Relaxed structures from a DFT study of an O vacancy near the interface of orthorhombic Hf0.5Zr0.5O2(100) on amorphous SiO2

They can include metastable forms and reference structures, such as a clean host or a free molecule. Learned potentials proposed many of the starting structures, and made any amorphous part.

A periodic cell (Hf50O347Si74Zr50), relaxed in HSE06:
521
Lattice="11.3553 11.343 0 -11.2586 11.343 0 0 0 25.8547" pbc="T T T"
O -1.614 7.977 0.02
O -1.56 19.324 0.026
O -0.102 10.252 0.054
O -0.045 21.589 0.066
O 2.884 5.995 0.165
O -6.339 7.647 0.245
O 4.957 7.645 0.239
O -4.509 12.411 0.181
O 6.795 12.403 0.191
O 2.94 17.344 0.158
O 0.349 6.776 0.324
O -4.029 8.848 0.268
O 7.272 8.843 0.253
O -1.941 13.232 0.288
O 9.365 13.228 0.291
O 0.409 18.126 0.319
O -8.843 10.925 0.39
O 2.454 10.919 0.381
O -6.355 15.478 0.413
O 4.954 15.477 0.416
Zr -2.189 4.119 0.963
Hf 1.097 4.968 0.958
Zr -8.84 13.175 0.959
Zr 2.462 13.174 0.964
Zr -2.136 15.469 0.96
Hf 1.154 16.32 0.963
Hf -7.737 9.296 1.07
Hf 3.56 9.289 1.061
Zr -0.011 8.59 1.205
Zr 0.041 19.928 1.217
Zr 4.65 5.84 1.305
Zr -4.468 10.694 1.288
Zr 6.836 10.681 1.292
Zr 4.7 17.183 1.307
Hf -3.075 7.394 1.411
Hf -0.795 11.945 1.444
Hf 10.514 11.943 1.444
Hf -5.341 14.127 1.371
Hf 5.963 14.123 1.375
Hf -3.029 18.739 1.405
O -2.513 10.749 1.757
O 8.793 10.747 1.757
O -7.012 12.959 1.79
O 4.29 12.961 1.794
O -0.395 3.708 1.851
O -4.713 6.204 1.882
O 1.859 8.458 1.893
O -0.342 15.058 1.851
O -4.665 17.548 1.876
O 1.917 19.804 1.894
O 2.018 3.407 2.446
O -5.981 10.089 2.413
O 5.315 10.091 2.411
O -3.567 14.672 2.438
O 7.737 14.669 2.442
O 0.934 1.091 2.462
O 0.979 12.435 2.465
O 2.066 14.747 2.452
O -2.417 5.61 2.598
O -1.397 7.929 2.566
O -2.369 16.955 2.592
O -1.356 19.274 2.569
O 3.207 5.588 2.663
O -7.146 7.916 2.668
O 4.154 7.919 2.664
O -0.277 10.23 2.696
O 3.247 16.929 2.656
O -0.229 21.573 2.699
O -4.781 12.368 2.753
O 6.522 12.366 2.758
O 0.709 6.15 2.94
O 0.754 17.504 2.936
O -3.814 8.691 2.968
O 7.484 8.704 2.954
O -8.286 10.745 3.034
O 3.013 10.749 3.036
O -5.962 15.393 3.006
O 5.342 15.395 3.009
O -1.513 1.63 3.109
O -1.463 12.976 3.108
Zr 0.258 2.849 3.622
Zr 2.421 7.328 3.621
Zr -6.664 11.854 3.62
Zr 4.637 11.854 3.621
Zr 0.306 14.193 3.623
Zr 2.475 18.672 3.623
Zr -4.246 5.119 3.662
Zr -2.037 9.694 3.73
Zr 9.266 9.698 3.728
Zr -4.198 16.463 3.657
Hf 3.431 4.082 4.023
Hf -0.997 6.3 4.024
Hf -5.65 8.593 3.97
Hf 5.65 8.596 3.966
Hf -10.046 10.883 3.985
Hf 1.256 10.883 3.99
Hf -3.305 13.159 4.027
Hf 7.999 13.158 4.029
Hf 3.479 15.424 4.023
Hf -0.951 17.646 4.022
O -0.953 4.248 4.531
O -5.465 6.54 4.483
O 5.84 6.542 4.477
O 1.262 8.8 4.511
O -3.193 11.108 4.535
O 8.113 11.11 4.538
O -7.74 13.34 4.466
O 3.565 13.34 4.474
O -0.906 15.593 4.528
O 1.311 20.142 4.507
O 0.518 1.284 5.023
O -6.229 10.348 5.031
O 5.071 10.349 5.032
O 0.565 12.629 5.034
O 2.76 5.82 5.123
O -1.727 8.096 5.06
O -3.952 14.908 5.062
O 7.352 14.908 5.067
O 2.811 17.163 5.121
O -1.681 19.441 5.057
O 1.689 3.553 5.236
O -2.824 5.827 5.23
O 1.736 14.896 5.237
O -2.779 17.172 5.224
O -7.348 8.082 5.268
O 3.957 8.083 5.268
O -0.583 10.38 5.279
O -5.051 12.641 5.347
O -0.535 21.723 5.273
O 6.254 12.641 5.354
O 0.197 6.54 5.718
O -4.326 8.829 5.67
O 6.978 8.832 5.662
O -8.817 11.098 5.708
O 2.484 11.1 5.716
O -6.562 15.615 5.712
O 4.743 15.614 5.717
O 0.245 17.883 5.714
O -2.076 13.377 5.756
O 9.231 13.381 5.755
Zr -2.196 4.087 6.305
Zr 4.578 6.349 6.285
Zr 0.08 8.633 6.276
Zr -4.442 10.893 6.29
Zr 6.857 10.891 6.292
Zr -8.943 13.145 6.284
Zr 2.36 13.147 6.289
Zr -2.147 15.431 6.303
Zr 4.631 17.691 6.287
Zr 0.13 19.977 6.27
Hf -3.179 7.432 6.597
Hf -7.647 9.686 6.612
Hf 3.65 9.685 6.615
Hf -0.889 11.982 6.616
Hf 10.415 11.981 6.606
Hf -3.135 18.777 6.591
Hf 1.368 5.14 6.66
Hf -5.396 14.229 6.666
Hf 5.908 14.23 6.672
Hf 1.416 16.484 6.659
O -4.875 6.251 7.119
O 1.924 8.577 7.139
O -4.831 17.598 7.114
O 1.975 19.929 7.136
O -0.362 4.003 7.18
O -2.624 10.852 7.184
O 8.676 10.858 7.184
O -7.118 13.104 7.188
O 4.183 13.107 7.196
O -0.312 15.343 7.176
O 0.825 1.142 7.574
O -1.408 7.965 7.645
O 0.877 12.489 7.6
O -1.364 19.312 7.637
O 3.147 5.673 7.691
O -5.892 10.247 7.654
O 5.404 10.249 7.654
O -3.63 14.792 7.722
O 7.675 14.791 7.727
O 3.196 17.017 7.691
O -0.27 10.229 7.834
O -2.484 17.046 7.841
O -0.227 21.57 7.821
O 1.989 3.407 7.94
O -2.529 5.699 7.854
O -7.032 7.994 7.867
O 4.27 7.993 7.869
O 2.035 14.753 7.944
O -4.734 12.52 7.987
O 6.567 12.518 7.995
O 0.761 6.284 8.343
O -3.779 8.586 8.321
O 7.521 8.592 8.315
O 0.81 17.632 8.335
O -1.533 1.78 8.421
O -8.227 10.842 8.357
O 3.069 10.84 8.37
O -1.482 13.121 8.42
O -6.01 15.326 8.416
O 5.296 15.324 8.425
Zr 0.18 2.894 8.947
Zr -4.361 5.234 8.922
Zr 2.502 7.441 8.884
Zr -2.079 9.749 8.889
Zr 9.227 9.751 8.879
Zr -4.317 16.576 8.912
Zr 2.553 18.787 8.877
Zr -6.508 11.995 8.96
Zr 4.788 11.998 8.965
Zr 0.227 14.241 8.954
Hf -10.077 10.83 9.128
Hf -1.09 6.426 9.19
Hf 1.223 10.837 9.153
Hf -1.044 17.776 9.176
Hf 3.429 4.052 9.348
Hf -5.594 8.721 9.285
Hf 5.703 8.721 9.284
Hf -3.321 13.286 9.356
Hf 7.98 13.29 9.358
Hf 3.473 15.399 9.353
O 1.265 20.123 9.649
O -5.592 6.631 9.688
O 5.708 6.628 9.685
O 1.221 8.784 9.659
O -0.936 15.717 9.829
O -0.969 4.366 9.86
O -2.997 11.297 9.971
O 8.323 11.302 9.985
O -7.707 13.334 9.976
O 3.588 13.333 9.993
O 0.67 1.229 10.061
O 0.683 12.574 10.111
O -1.691 8.167 10.23
O -6.139 10.481 10.249
O 5.163 10.484 10.245
O -1.656 19.515 10.219
O 2.729 5.836 10.256
O 2.783 17.19 10.257
O -2.88 5.983 10.41
O -0.585 10.392 10.37
O -3.948 15.068 10.416
O 7.357 15.07 10.424
O -2.841 17.331 10.393
O -0.531 21.736 10.355
O -7.408 8.216 10.535
O 3.893 8.212 10.542
O 1.611 3.55 10.637
O -5.053 12.814 10.636
O 6.246 12.817 10.641
O 1.659 14.906 10.637
O -4.267 8.983 10.931
O 7.023 8.989 10.929
O 0.013 6.56 11.028
O -6.59 15.665 11.047
O 0.062 17.92 11.007
O -2.147 2.234 11.144
O -9.017 10.869 11.084
O 2.282 10.874 11.121
O -2.084 13.579 11.143
O 4.711 15.676 11.052
Zr 4.448 6.415 11.443
Zr 0.132 8.678 11.448
Zr 4.509 17.771 11.449
Zr 0.178 20.026 11.439
Zr -2.255 4.29 11.515
Zr -9.073 12.912 11.49
Zr 2.226 12.922 11.514
Zr -2.21 15.643 11.495
Hf 10.002 11.763 11.645
Zr -4.55 10.987 11.679
Zr 6.722 10.991 11.689
Hf -1.254 11.78 11.671
Hf -3.066 7.579 11.832
Hf -3.038 18.922 11.81
Hf 1.214 5.253 11.876
Hf 1.283 16.639 11.866
O 6.378 6.399 12.147
Hf -5.345 14.413 12.119
Hf 5.951 14.425 12.123
O -4.918 6.412 12.153
O 1.82 8.262 12.289
Hf -7.937 9.541 12.263
Hf 3.354 9.514 12.303
O 1.872 19.627 12.27
O 0.286 1.478 12.526
O -0.395 15.37 12.533
O -0.468 3.961 12.611
O -2.838 11.154 12.59
O 8.431 11.154 12.601
O 0.335 12.866 12.611
O 2.994 5.824 12.829
O 3.044 17.228 12.835
O -1.412 8.213 12.88
O -0.335 10.356 12.948
O -7.771 12.372 12.939
O -1.389 19.554 12.855
O -0.334 21.711 12.943
O -2.524 5.835 12.998
O 3.502 12.402 12.978
O -2.481 17.182 12.977
O -6.135 10.421 13.069
O 5.144 10.441 13.081
O -5.162 12.636 13.138
O 6.112 12.653 13.147
O -6.682 7.78 13.173
O 4.613 7.765 13.167
O -3.8 15.189 13.24
O 7.498 15.191 13.236
O 1.883 3.271 13.284
O 1.935 14.692 13.296
Si 0.287 2.8 13.437
Si 0.333 14.249 13.426
O -4.01 8.327 13.516
O 7.279 8.321 13.504
Si -5.193 7.282 13.563
Si 6.104 7.268 13.556
O -6.729 14.783 13.575
O 4.578 14.838 13.582
O 0.796 5.866 13.783
Si -6.463 11.875 13.768
Si 4.816 11.895 13.786
O 0.844 17.269 13.773
Si -0.963 9.301 14.021
Si -0.977 20.648 13.996
O -8.633 9.945 14.097
Si -3.437 16.543 14.144
Si -3.496 5.194 14.151
O 2.716 9.877 14.169
Si 2.274 6.133 14.325
Si 2.313 17.569 14.326
Si 3.161 3.513 14.385
Si 3.214 14.946 14.398
O -4.816 6.071 14.612
O -4.767 17.405 14.608
O 0.317 8.741 14.813
O 0.314 20.119 14.79
O -0.171 2.386 14.879
O -0.232 14.028 14.873
O -2.09 9.602 15.14
O 9.155 9.613 15.112
Si 1.876 20.398 15.123
O 2.887 4.892 15.172
O 2.539 7.454 15.188
Si 1.886 8.943 15.172
O 2.945 16.335 15.175
O 2.539 18.906 15.194
O -6.495 12.018 15.395
O 4.776 12.052 15.41
O -2.63 5.011 15.497
O -8.388 13.692 15.477
O 2.919 13.791 15.497
O -2.549 16.408 15.483
O 0.416 11.652 16
Si -0.204 13.12 16.208
Si -0.171 1.567 16.292
Si -7.145 13.172 16.363
Si 4.15 13.224 16.371
O -1.76 7.352 16.467
O -9.593 9.86 16.547
O -6.198 14.493 16.528
O 5.137 14.515 16.542
O -1.713 18.759 16.506
Si -2.066 8.941 16.635
O 9.585 12.848 16.615
O -1.753 12.921 16.613
Si -2.053 20.348 16.631
Si -1.881 5.765 16.732
O 1.804 9.561 16.686
Si -1.843 17.166 16.742
O -0.494 4.978 17.013
O -0.459 16.391 17.076
Si 0.516 22.092 17.097
Si 0.572 10.498 17.153
O 0.575 2.606 17.305
O 0.576 13.999 17.315
O -3.767 14.424 17.316
O 7.569 14.376 17.322
O -0.833 21.168 17.334
O -3.489 9.142 17.435
O 7.783 9.183 17.442
O -0.828 9.684 17.392
Si -5.228 14.929 17.744
Si 6.123 14.914 17.757
O -7.571 12.732 17.868
O 3.723 12.781 17.875
Si -2.569 13.522 17.866
Si 8.772 13.47 17.858
Si -0.207 3.783 18.087
O -2.63 5.566 18.135
Si -0.187 15.174 18.126
O -5.179 16.504 18.136
O -2.646 16.939 18.108
O 6.194 16.489 18.152
O 0.896 11.312 18.516
O -10.464 11.399 18.543
O -1.548 3.067 18.683
O -3.19 12.303 18.707
O 8.155 12.263 18.718
O -1.538 14.46 18.701
Si -4.199 8.908 18.903
Si 7.055 8.927 18.899
Si -3.934 5.802 19.021
O -5.708 14.1 19.042
Si -3.946 17.163 18.998
O 5.625 14.092 19.054
O -5.812 9.048 19.193
O 5.439 9.062 19.182
O 0.65 4.335 19.315
O -3.962 7.375 19.304
O 7.282 7.389 19.285
Si -7.007 13.19 19.337
Si 4.309 13.205 19.344
O 0.702 15.663 19.354
O 1.259 6.895 19.692
O 1.343 18.22 19.685
O -3.489 9.957 19.906
O 7.753 9.953 19.932
Si 0.324 10.944 19.983
Si -2.801 11.411 19.99
Si 8.499 11.378 20.016
O 0.662 20.7 20.009
Si 0.365 22.266 19.991
O 0.539 9.366 20.093
O 10.061 11.148 20.141
O -1.225 11.269 20.074
O -6.547 11.881 20.137
O 4.748 11.882 20.132
O -3.826 5.058 20.442
Si 1.148 5.425 20.362
O -8.191 8.68 20.412
O 3.068 8.711 20.414
O -7.971 13.996 20.377
O 3.36 14.012 20.394
O -3.819 16.41 20.414
Si 1.214 16.766 20.383
Si 1.533 8.223 20.579
Si -6.59 8.781 20.614
Si 4.672 8.791 20.608
Si 1.621 19.558 20.554
O 2.618 5.082 20.902
O 2.679 16.428 20.934
O -10.289 11.732 21.18
O 1.036 11.768 21.157
O -6.197 15.694 21.229
O 5.134 15.711 21.239
O -3.259 12.206 21.294
O 8.058 12.215 21.298
Si 3.548 3.893 21.423
O -6.07 7.446 21.37
O 5.185 7.45 21.36
Si 3.623 15.246 21.444
O 0.186 5.507 21.668
O -6.243 9.938 21.696
O 5.039 9.938 21.694
Si -6.571 11.506 21.715
Si 4.729 11.509 21.711
Si -4.689 15.955 21.693
Si 6.643 15.955 21.713
O 0.24 16.871 21.676
O 1.059 7.926 22.102
O 1.107 19.295 22.073
O -4.04 14.593 22.246
O 7.272 14.588 22.273
O -7.996 11.764 22.369
O 3.311 11.779 22.375
Si -4.019 13.001 22.437
Si 7.291 12.994 22.445
O -5.509 12.393 22.546
O 5.8 12.387 22.54
Si -9.569 11.966 22.586
Si 1.739 11.99 22.577
Si 0.455 6.605 22.837
O -4.759 17.111 22.828
Si 0.512 17.981 22.831
O -4.781 5.764 22.853
Si -5.81 7.017 22.911
Si 5.467 7.018 22.897
O 3.329 3.652 23.015
O 3.409 14.998 23.036
O 1.374 2.097 23.176
O 1.432 13.464 23.172
O 4.099 6.669 23.665
O -0.9 6.75 23.696
O -10.052 10.888 23.703
O 1.24 10.912 23.689
O 4.168 18.022 23.667
O -0.84 18.119 23.698
O -5.109 8.216 23.768
O 6.173 8.213 23.756
O 8.126 12.735 23.81
O -3.176 12.756 23.799
O 1.622 6.208 23.864
O 1.687 17.587 23.85
Si 2.486 2.834 24.138
Si 2.547 14.184 24.145
Si 2.835 6.933 24.673
Si 2.901 18.291 24.672
O -7.957 13.078 24.976
O 3.348 13.074 24.983
O 2.677 8.46 25.173
O 2.747 19.817 25.176
Si -1.109 6.436 25.288
Si -5.409 8.675 25.269
Si 5.888 8.672 25.26
Si -10.153 11.083 25.285
Si 1.146 11.09 25.276
Si 7.981 13.242 25.308
Si -3.323 13.252 25.301
Si -1.051 17.788 25.285
O 1.86 3.57 25.498
O -0.621 4.793 25.547
O 1.917 14.918 25.505
O -0.564 16.146 25.545
O 5.219 10.095 25.649
O -6.079 10.099 25.651
O 7.494 14.742 25.667
O -3.809 14.752 25.664
O 0.596 1.205 25.797
O -2.656 5.891 25.841
O 0.642 12.554 25.798
O -2.602 17.24 25.833
